Relaxed surfaces of SiGaNi6 (P4/mmm)

Miller indices refer to the conventional cell with roughly a = 3.5 Å, c = 7.0 Å. A slab's termination, or an adsorbate's site, needn't be the most stable one. Unless it was free, the lattice is the bulk crystal's, which may come from another functional.

A (112) slab (4 Ga, 24 Ni and 4 Si atoms, net moment 5.2 μB), relaxed in RPBE:
32
Lattice="5.0583 0 0 0 8.7573 0 0 0 20.2506" pbc="T T F"
Ga 0 2.923 6.893
Ni 1.279 0.672 7.047
Ni 3.779 0.672 7.047
Ni 2.529 2.933 7.083
Ni 1.267 5.177 7.102
Ni 3.791 5.177 7.102
Ni 0 7.289 7.057
Si 2.529 7.302 7.107
Ga 2.529 1.448 9.106
Ni 0 1.473 9.068
Ni 1.259 3.696 9.113
Ni 3.799 3.696 9.113
Si 0 5.836 9.099
Ni 2.529 5.826 9.125
Ni 1.259 7.967 9.082
Ni 3.799 7.967 9.082
Ga 0 0.005 11.144
Ni 0 4.384 11.126
Ni 1.27 6.515 11.137
Ni 3.788 6.515 11.137
Ni 1.27 2.243 11.168
Ni 3.788 2.243 11.168
Si 2.529 4.375 11.152
Ni 2.529 8.737 11.182
Si 0 2.908 13.144
Ni 1.262 5.033 13.148
Ni 3.797 5.033 13.148
Ni 1.25 0.781 13.203
Ni 3.808 0.781 13.203
Ni 2.529 2.921 13.194
Ni 0 7.277 13.168
Ga 2.529 7.287 13.358

A (112) slab with C added as an adsorbate (1 C, 4 Ga, 24 Ni and 4 Si atoms, net moment 2.5 μB), relaxed in RPBE with the first 16 atoms held:
33
Lattice="5.0583 0 0 0 8.7573 0 0 0 20.2506" pbc="T T F"
Ga 0 2.923 5.643
Ni 1.279 0.672 5.797
Ni 3.779 0.672 5.797
Ni 2.529 2.933 5.833
Ni 0 7.289 5.807
Ni 1.267 5.177 5.852
Ni 3.791 5.177 5.852
Si 2.529 7.302 5.857
Ni 0 1.473 7.818
Si 0 5.836 7.849
Ni 1.259 7.967 7.832
Ni 3.799 7.967 7.832
Ga 2.529 1.448 7.856
Ni 1.259 3.696 7.863
Ni 3.799 3.696 7.863
Ni 2.529 5.826 7.875
Ga 0 0.009 9.878
Ni 1.264 2.225 9.939
Ni 3.795 2.225 9.939
Ni 0 4.393 9.862
Si 2.529 4.37 9.883
Ni 1.258 6.531 9.886
Ni 3.8 6.531 9.886
Ni 2.529 8.747 9.967
Si 0 2.988 11.85
Ni 1.268 5.021 11.899
Ni 3.79 5.021 11.899
Ni 2.529 2.933 11.962
Ni 0 7.232 12.03
Ga 2.529 7.193 12.016
Ni 1.262 0.79 12.08
Ni 3.796 0.79 12.08
C 0 8.706 13.003

A (112) slab with C added as an adsorbate (1 C, 4 Ga, 24 Ni and 4 Si atoms, net moment 3.1 μB), relaxed in RPBE with the first 16 atoms held:
33
Lattice="5.0583 0 0 0 8.7573 0 0 0 20.2506" pbc="T T F"
Ga 0 2.923 5.643
Ni 1.279 0.672 5.797
Ni 3.779 0.672 5.797
Ni 2.529 2.933 5.833
Ni 0 7.289 5.807
Ni 1.267 5.177 5.852
Ni 3.791 5.177 5.852
Si 2.529 7.302 5.857
Ni 0 1.473 7.818
Si 0 5.836 7.849
Ni 1.259 7.967 7.832
Ni 3.799 7.967 7.832
Ga 2.529 1.448 7.856
Ni 1.259 3.696 7.863
Ni 3.799 3.696 7.863
Ni 2.529 5.826 7.875
Ga 0 0.021 9.9
Ni 0 4.398 9.851
Si 2.529 4.381 9.882
Ni 1.269 6.523 9.878
Ni 3.789 6.523 9.878
Ni 2.529 8.753 9.939
Ni 1.283 2.253 9.961
Ni 3.775 2.253 9.961
Si 0 2.978 11.835
Ni 1.274 5.001 11.874
Ni 3.784 5.001 11.874
Ni 0 7.276 11.902
Ni 1.25 0.77 12.1
Ni 3.808 0.77 12.1
Ga 2.529 7.213 12.063
Ni 2.529 2.868 12.151
C 2.529 1.393 13.186

A (112) slab with O added as an adsorbate (4 Ga, 24 Ni, 1 O and 4 Si atoms, net moment 5.2 μB), relaxed in RPBE with the first 16 atoms held:
33
Lattice="5.0583 0 0 0 8.7573 0 0 0 20.2506" pbc="T T F"
Ga 0 2.923 5.643
Ni 1.279 0.672 5.797
Ni 3.779 0.672 5.797
Ni 2.529 2.933 5.833
Ni 0 7.289 5.807
Ni 1.267 5.177 5.852
Ni 3.791 5.177 5.852
Si 2.529 7.302 5.857
Ni 0 1.473 7.818
Si 0 5.836 7.849
Ni 1.259 7.967 7.832
Ni 3.799 7.967 7.832
Ga 2.529 1.448 7.856
Ni 1.259 3.696 7.863
Ni 3.799 3.696 7.863
Ni 2.529 5.826 7.875
Ga 0 0.021 9.91
Ni 1.247 2.244 9.943
Ni 3.811 2.244 9.943
Ni 0 4.401 9.861
Si 2.529 4.374 9.89
Ni 1.271 6.527 9.874
Ni 3.787 6.527 9.874
Ni 2.529 8.738 9.943
Ni 2.529 2.957 11.875
Ni 1.257 5.043 11.887
Ni 3.801 5.043 11.887
Ni 0 7.234 11.904
Ni 1.307 0.712 12
Ni 3.751 0.712 12
Si 0 3.005 11.985
Ga 2.529 7.245 12.103
O 0 1.685 13.076

A (112) slab with O added as an adsorbate (4 Ga, 24 Ni, 1 O and 4 Si atoms, net moment 4.4 μB), relaxed in RPBE with the first 16 atoms held:
33
Lattice="5.0583 0 0 0 8.7573 0 0 0 20.2506" pbc="T T F"
Ga 0 2.923 5.643
Ni 1.279 0.672 5.797
Ni 3.779 0.672 5.797
Ni 2.529 2.933 5.833
Ni 0 7.289 5.807
Ni 1.267 5.177 5.852
Ni 3.791 5.177 5.852
Si 2.529 7.302 5.857
Ni 0 1.473 7.818
Si 0 5.836 7.849
Ni 1.259 7.967 7.832
Ni 3.799 7.967 7.832
Ga 2.529 1.448 7.856
Ni 1.259 3.696 7.863
Ni 3.799 3.696 7.863
Ni 2.529 5.826 7.875
Ga 0.003 0.024 9.886
Ni 0.008 4.395 9.864
Si 2.531 4.361 9.893
Ni 1.269 6.522 9.865
Ni 3.787 6.53 9.872
Ni 2.506 8.735 9.917
Ni 1.26 2.262 9.968
Ni 3.785 2.266 9.959
Ni 3.804 0.662 11.912
Si 4.903 2.998 11.948
Ni 1.292 5.048 11.854
Ni 3.783 5.042 11.87
Ni 0.015 7.241 11.895
Ni 1.275 0.679 12.029
Ni 2.571 2.869 12.081
Ga 2.54 7.243 12.104
O 0.964 2.318 13.045
